Relaxed surfaces of TaScO4 (Cmmm)

Miller indices refer to the conventional cell with roughly a = 6.6 Å, b = 6.8 Å, c = 3.2 Å. A slab's termination, or an adsorbate's site, needn't be the most stable one. Unless it was free, the lattice is the bulk crystal's, which may come from another functional.

A (010) slab (20 O, 5 Sc and 5 Ta atoms), relaxed in r2SCAN:
30
Lattice="3.1194 0 0 0 6.6585 0 0 0 31.1739" pbc="T T F"
O 1.56 0 7.442
Ta 0 0 8.585
O 0 1.996 8.61
O 0 4.662 8.61
Sc 1.56 3.329 8.873
O 1.56 0 9.983
O 1.56 3.329 10.899
Sc 1.56 0 12.072
O 0 1.387 12.153
Ta 0 3.329 12.21
O 0 5.271 12.153
O 1.56 3.329 13.45
O 1.56 0 14.303
Ta 0 0 15.587
O 0 1.964 15.587
Sc 1.56 3.329 15.587
O 0 4.695 15.587
O 1.56 0 16.871
O 1.56 3.329 17.724
O 0 1.387 19.021
Ta 0 3.329 18.964
O 0 5.271 19.021
Sc 1.56 0 19.102
O 1.56 3.329 20.275
O 1.56 0 21.191
Sc 1.56 3.329 22.301
Ta 0 0 22.589
O 0 1.996 22.564
O 0 4.662 22.564
O 1.56 0 23.732
